Relaxed structures from a DFT study of PH3 adsorbed on Si(100)-(2×1), with one H on each dimer atom

They can include metastable forms and reference structures, such as a clean host or a free molecule. Learned potentials proposed many of the starting structures, and made any amorphous part.

A slab (H27PSi56), relaxed in r2SCAN+rVV10 with the first 32 atoms held:
84
Lattice="10.8715 0 0 0 10.8715 0 0 0 27" pbc="T T F"
H 0.806 0.806 5.006
H 6.239 0.804 5
H 1.912 1.912 5.006
H 7.35 1.914 5
H 3.524 3.524 5.006
H 8.957 3.522 5
H 4.63 4.63 5.006
H 10.068 4.632 5
H 0.804 6.239 5
H 6.242 6.242 5.006
H 7.348 7.348 5.006
H 1.914 7.35 5
H 3.522 8.957 5
H 8.959 8.959 5.006
H 4.632 10.068 5
H 10.066 10.066 5.006
Si 0 0 5.928
Si 5.436 0 5.928
Si 2.718 2.718 5.928
Si 8.154 2.718 5.928
Si 0 5.436 5.928
Si 5.436 5.436 5.928
Si 2.718 8.154 5.928
Si 8.154 8.154 5.928
Si 4.077 1.359 7.287
Si 9.513 1.359 7.287
Si 1.359 4.077 7.287
Si 6.795 4.077 7.287
Si 4.077 6.795 7.287
Si 9.513 6.795 7.287
Si 1.359 9.513 7.287
Si 6.795 9.513 7.287
Si 8.132 0.023 8.643
Si 5.458 2.696 8.643
Si 10.849 2.743 8.644
Si 8.179 5.413 8.644
Si 2.693 5.459 8.643
Si 0.023 8.129 8.643
Si 5.414 8.177 8.643
Si 2.741 10.85 8.643
Si 1.361 1.363 9.918
Si 4.074 4.076 9.917
Si 6.799 6.796 9.918
Si 9.512 9.51 9.917
Si 6.798 1.362 10.081
Si 9.517 4.081 10.088
Si 1.352 6.788 10.086
Si 4.077 9.512 10.081
Si 0 0 11.226
Si 2.714 2.724 11.24
Si 5.436 5.436 11.226
Si 8.16 8.15 11.24
Si 5.438 0.003 11.476
Si 8.157 2.722 11.484
Si 10.87 5.434 11.504
Si 2.713 8.149 11.475
Si 9.592 1.283 12.72
Si 4.007 1.435 12.717
Si 1.435 4 12.75
Si 6.718 4.156 12.72
Si 4.149 6.718 12.712
Si 6.87 9.443 12.717
Si 1.282 9.585 12.712
Si 9.436 6.871 12.75
Si 2.225 0.49 13.93
Si 0.522 2.184 13.941
Si 4.935 3.222 13.939
Si 3.239 4.929 13.945
Si 7.62 5.959 13.941
Si 5.925 7.661 13.93
Si 10.364 8.675 13.945
Si 8.658 10.371 13.939
H 2.599 0.11 15.325
H 5.316 2.845 15.333
H 2.9 5.32 15.344
H 5.546 8.035 15.325
H 10.755 8.336 15.344
H 8.28 10.752 15.333
H 0.155 2.497 15.353
H 7.933 5.592 15.353
P 10.645 5.202 16.184
H 9.717 4.283 16.734
H 0.83 4.786 17.036
H 10.24 6.261 17.037

A slab (H27PSi56), relaxed in r2SCAN+rVV10 with the first 32 atoms held:
84
Lattice="10.8715 0 0 0 10.8715 0 0 0 27" pbc="T T F"
H 0.806 0.806 5.006
H 6.239 0.804 5
H 1.912 1.912 5.006
H 7.35 1.914 5
H 3.524 3.524 5.006
H 8.957 3.522 5
H 4.63 4.63 5.006
H 10.068 4.632 5
H 0.804 6.239 5
H 6.242 6.242 5.006
H 7.348 7.348 5.006
H 1.914 7.35 5
H 3.522 8.957 5
H 8.959 8.959 5.006
H 4.632 10.068 5
H 10.066 10.066 5.006
Si 0 0 5.928
Si 5.436 0 5.928
Si 2.718 2.718 5.928
Si 8.154 2.718 5.928
Si 0 5.436 5.928
Si 5.436 5.436 5.928
Si 2.718 8.154 5.928
Si 8.154 8.154 5.928
Si 4.077 1.359 7.287
Si 9.513 1.359 7.287
Si 1.359 4.077 7.287
Si 6.795 4.077 7.287
Si 4.077 6.795 7.287
Si 9.513 6.795 7.287
Si 1.359 9.513 7.287
Si 6.795 9.513 7.287
Si 8.131 0.023 8.644
Si 5.459 2.695 8.643
Si 10.849 2.742 8.644
Si 8.178 5.413 8.643
Si 2.694 5.459 8.644
Si 0.024 8.13 8.644
Si 5.413 8.177 8.643
Si 2.741 10.849 8.643
Si 1.36 1.361 9.917
Si 4.076 4.077 9.918
Si 6.796 6.795 9.917
Si 9.513 9.511 9.918
Si 6.795 1.36 10.083
Si 9.516 4.08 10.085
Si 1.358 6.794 10.086
Si 4.075 9.511 10.083
Si 0 0 11.23
Si 2.717 2.719 11.235
Si 5.436 5.436 11.23
Si 8.155 8.153 11.235
Si 5.435 -0.001 11.481
Si 8.156 2.721 11.48
Si 0.001 5.437 11.493
Si 2.717 8.152 11.486
Si 9.59 1.286 12.719
Si 4.001 1.433 12.722
Si 1.438 4 12.735
Si 6.721 4.154 12.719
Si 4.155 6.717 12.724
Si 9.436 6.874 12.735
Si 6.868 9.437 12.722
Si 1.281 9.591 12.724
Si 2.213 0.505 13.944
Si 0.508 2.205 13.945
Si 4.938 3.218 13.938
Si 3.24 4.921 13.943
Si 7.641 5.944 13.945
Si 5.941 7.649 13.944
Si 10.356 8.677 13.943
Si 8.653 10.374 13.937
H 2.59 0.127 15.338
H 0.123 2.571 15.34
H 5.317 2.842 15.332
H 2.889 5.294 15.345
H 8.007 5.559 15.34
H 5.562 8.026 15.338
H 10.73 8.326 15.345
H 8.277 10.753 15.332
H 0.098 5.54 15.447
P 0.422 5.866 16.791
H 0.513 4.502 17.176
H 9.929 5.964 17.173

A slab (H27PSi56), relaxed in r2SCAN+rVV10 with the first 32 atoms held:
84
Lattice="10.8715 0 0 0 10.8715 0 0 0 27" pbc="T T F"
H 0.806 0.806 5.006
H 6.239 0.804 5
H 1.912 1.912 5.006
H 7.35 1.914 5
H 3.524 3.524 5.006
H 8.957 3.522 5
H 4.63 4.63 5.006
H 10.068 4.632 5
H 0.804 6.239 5
H 6.242 6.242 5.006
H 7.348 7.348 5.006
H 1.914 7.35 5
H 3.522 8.957 5
H 8.959 8.959 5.006
H 4.632 10.068 5
H 10.066 10.066 5.006
Si 0 0 5.928
Si 5.436 0 5.928
Si 2.718 2.718 5.928
Si 8.154 2.718 5.928
Si 0 5.436 5.928
Si 5.436 5.436 5.928
Si 2.718 8.154 5.928
Si 8.154 8.154 5.928
Si 4.077 1.359 7.287
Si 9.513 1.359 7.287
Si 1.359 4.077 7.287
Si 6.795 4.077 7.287
Si 4.077 6.795 7.287
Si 9.513 6.795 7.287
Si 1.359 9.513 7.287
Si 6.795 9.513 7.287
Si 8.131 0.023 8.643
Si 5.459 2.695 8.643
Si 10.849 2.74 8.644
Si 8.177 5.413 8.643
Si 2.695 5.46 8.643
Si 0.025 8.131 8.644
Si 5.412 8.177 8.644
Si 2.741 10.848 8.644
Si 1.359 1.358 9.918
Si 4.077 4.078 9.916
Si 6.793 6.795 9.917
Si 9.514 9.513 9.917
Si 6.794 1.358 10.083
Si 9.513 4.077 10.083
Si 1.362 6.798 10.085
Si 4.076 9.512 10.086
Si 2.718 2.719 11.23
Si 5.435 5.436 11.234
Si 8.153 8.155 11.23
Si 0.002 10.87 11.237
Si 8.153 2.717 11.482
Si 0.002 5.438 11.481
Si 2.719 8.155 11.493
Si 5.435 10.87 11.485
Si 9.587 1.283 12.723
Si 4 1.437 12.723
Si 1.437 4.003 12.72
Si 6.719 4.151 12.722
Si 4.157 6.718 12.733
Si 9.438 6.872 12.718
Si 6.872 9.435 12.724
Si 1.282 9.59 12.737
Si 2.205 0.522 13.943
Si 0.501 2.22 13.938
Si 4.931 3.223 13.943
Si 3.227 4.923 13.944
Si 7.655 5.937 13.938
Si 5.957 7.639 13.944
Si 10.357 8.661 13.945
Si 8.658 10.366 13.943
H 2.583 0.176 15.345
H 0.125 2.598 15.333
H 5.308 2.844 15.337
H 2.847 5.291 15.34
H 8.035 5.56 15.332
H 5.598 8.014 15.344
H 10.719 8.274 15.34
H 8.28 10.743 15.337
H 2.765 8.259 15.446
P 3.067 8.571 16.8
H 1.714 8.865 17.108
H 2.952 7.216 17.212

A slab (H27PSi56), relaxed in r2SCAN+rVV10 with the first 32 atoms held:
84
Lattice="10.8715 0 0 0 10.8715 0 0 0 27" pbc="T T F"
H 0.806 0.806 5.006
H 6.239 0.804 5
H 1.912 1.912 5.006
H 7.35 1.914 5
H 3.524 3.524 5.006
H 8.957 3.522 5
H 4.63 4.63 5.006
H 10.068 4.632 5
H 0.804 6.239 5
H 6.242 6.242 5.006
H 7.348 7.348 5.006
H 1.914 7.35 5
H 3.522 8.957 5
H 8.959 8.959 5.006
H 4.632 10.068 5
H 10.066 10.066 5.006
Si 0 0 5.928
Si 5.436 0 5.928
Si 2.718 2.718 5.928
Si 8.154 2.718 5.928
Si 0 5.436 5.928
Si 5.436 5.436 5.928
Si 2.718 8.154 5.928
Si 8.154 8.154 5.928
Si 4.077 1.359 7.287
Si 9.513 1.359 7.287
Si 1.359 4.077 7.287
Si 6.795 4.077 7.287
Si 4.077 6.795 7.287
Si 9.513 6.795 7.287
Si 1.359 9.513 7.287
Si 6.795 9.513 7.287
Si 8.13 0.023 8.643
Si 5.458 2.695 8.644
Si 10.848 2.743 8.644
Si 8.178 5.413 8.644
Si 2.694 5.459 8.644
Si 0.023 8.129 8.644
Si 5.413 8.177 8.644
Si 2.741 10.85 8.644
Si 1.36 1.362 9.917
Si 4.075 4.077 9.918
Si 6.796 6.795 9.918
Si 9.512 9.511 9.916
Si 6.796 1.36 10.083
Si 9.514 4.079 10.086
Si 1.357 6.792 10.085
Si 4.077 9.513 10.083
Si 0 0 11.227
Si 2.716 2.72 11.238
Si 5.436 5.436 11.23
Si 8.155 8.153 11.236
Si 5.436 0.001 11.482
Si 8.155 2.719 11.485
Si -0.001 5.436 11.493
Si 2.717 8.152 11.481
Si 9.591 1.281 12.72
Si 4.002 1.435 12.724
Si 1.433 3.999 12.738
Si 6.718 4.155 12.724
Si 4.152 6.718 12.72
Si 9.436 6.874 12.734
Si 6.87 9.438 12.724
Si 1.282 9.588 12.717
Si 2.216 0.498 13.938
Si 0.511 2.195 13.944
Si 4.931 3.225 13.944
Si 3.23 4.93 13.945
Si 7.638 5.949 13.944
Si 5.937 7.651 13.941
Si 10.365 8.67 13.945
Si 8.66 10.368 13.941
H 2.592 0.118 15.332
H 0.133 2.544 15.344
H 5.309 2.849 15.338
H 2.867 5.316 15.341
H 7.995 5.573 15.343
H 5.558 8.027 15.335
H 10.748 8.309 15.34
H 8.283 10.749 15.335
H 10.826 5.308 15.463
P 10.642 5.471 16.864
H 9.771 4.353 16.95
H 0.917 4.695 17.177
